Relaxed point defects in Nb2C (P-31m)

Each is one defect in a periodic cell, named by the atoms that it adds and removes. Nearby atoms may have rearranged, and its site needn't be the most stable one. Unless it was free, the lattice is the bulk crystal's, which may come from another functional.

Sn in place of one Nb atom (C18Nb35Sn), relaxed in r2SCAN:
54
Lattice="0 9.4071 0 8.1468 -4.7036 0 0 0 -9.8971" pbc="T T T"
C 5.408 0 -9.872
C 2.705 4.704 -9.884
Nb 7.243 -3.114 -8.685
Sn 1.772 0 -8.743
Nb 7.288 0 -8.665
Nb 1.816 3.079 -8.685
Nb 7.243 3.114 -8.685
Nb 4.552 4.704 -8.663
Nb 1.816 6.328 -8.685
Nb 4.531 -1.585 -8.611
Nb 4.531 1.585 -8.611
C 5.458 -3.141 -7.427
C 0.023 3.136 -7.426
C 5.458 3.141 -7.427
C 0.023 6.272 -7.426
C 2.778 1.635 -7.34
C 2.778 7.772 -7.34
Nb 6.377 -1.592 -6.173
Nb 3.632 0 -6.159
Nb 0.957 1.585 -6.189
Nb 6.377 1.592 -6.173
Nb 0.892 4.704 -6.188
Nb 6.36 4.704 -6.197
Nb 0.957 7.822 -6.189
Nb 3.693 3.145 -6.139
Nb 3.693 6.262 -6.139
C 0.009 0 -4.946
C 5.445 0 -4.944
C 2.704 4.704 -4.932
Nb 7.223 -3.114 -3.726
Nb 4.5 -1.584 -3.716
Nb 1.83 0 -3.714
Nb 7.267 0 -3.711
Nb 4.5 1.584 -3.716
Nb 1.79 3.117 -3.714
Nb 7.223 3.114 -3.726
Nb 4.543 4.704 -3.727
Nb 1.79 6.29 -3.714
C 5.409 -3.112 -2.498
C 8.132 -1.569 -2.469
C 2.696 1.569 -2.475
C 8.132 1.569 -2.469
C 5.409 3.112 -2.498
C 2.696 7.838 -2.475
Nb 6.234 4.704 -1.291
Nb 6.324 -1.572 -1.228
Nb 3.581 0 -1.244
Nb 0.885 1.586 -1.24
Nb 6.324 1.572 -1.228
Nb 3.616 3.12 -1.238
Nb 0.868 4.704 -1.226
Nb 3.616 6.287 -1.238
Nb 0.885 7.821 -1.24
C 7.969 4.704 -0.108

Sn in place of one C atom (C17Nb36Sn), relaxed in r2SCAN:
54
Lattice="0 9.4071 0 8.1468 -4.7036 0 0 0 -9.8971" pbc="T T T"
Nb 6.976 -3.279 -8.902
Nb 7.255 0.311 -8.903
Nb 2.078 2.975 -8.904
Nb 4.507 -1.571 -8.656
Nb 1.831 -0.015 -8.656
Nb 1.822 6.297 -8.656
Nb 4.565 1.572 -8.646
Nb 7.227 3.167 -8.645
Nb 4.515 4.675 -8.645
C 2.72 -1.566 -7.435
C 2.783 1.534 -7.421
Sn 0.007 3.139 -7.422
C 5.435 3.138 -7.407
C 5.373 6.238 -7.421
C 0.005 6.346 -7.421
Nb 3.641 -0.029 -6.197
Nb 6.334 1.593 -6.186
Nb 3.648 3.133 -6.186
Nb 6.324 4.689 -6.186
Nb 3.591 6.276 -6.197
Nb 0.929 7.871 -6.197
Nb 6.08 -1.727 -5.941
Nb 1.181 1.424 -5.94
Nb 0.9 5.015 -5.938
C 5.414 0.028 -4.897
C 2.753 4.712 -4.897
C 8.141 4.675 -4.896
Nb 4.47 1.601 -3.761
Nb 7.25 3.071 -3.761
Nb 4.587 4.743 -3.761
Nb 7.242 -3.122 -3.706
Nb 4.49 -1.564 -3.653
Nb 1.834 -0.033 -3.653
Nb 7.258 0.001 -3.706
Nb 1.807 3.13 -3.706
Nb 1.836 6.309 -3.653
C 5.436 3.139 -2.552
C 5.454 -3.123 -2.473
C 2.702 1.581 -2.472
C 0.004 3.138 -2.472
C 0.004 6.253 -2.473
C 2.72 -1.566 -2.393
Nb 6.32 1.605 -1.292
Nb 3.666 3.139 -1.292
Nb 6.322 4.67 -1.292
Nb 6.348 -1.575 -1.239
Nb 3.569 0.039 -1.185
Nb 0.914 1.582 -1.239
Nb 0.899 4.704 -1.239
Nb 3.685 6.304 -1.185
Nb 0.906 7.775 -1.184
C 5.403 0.009 -0.049
C 2.742 4.731 -0.048
C 0.016 9.379 -0.048
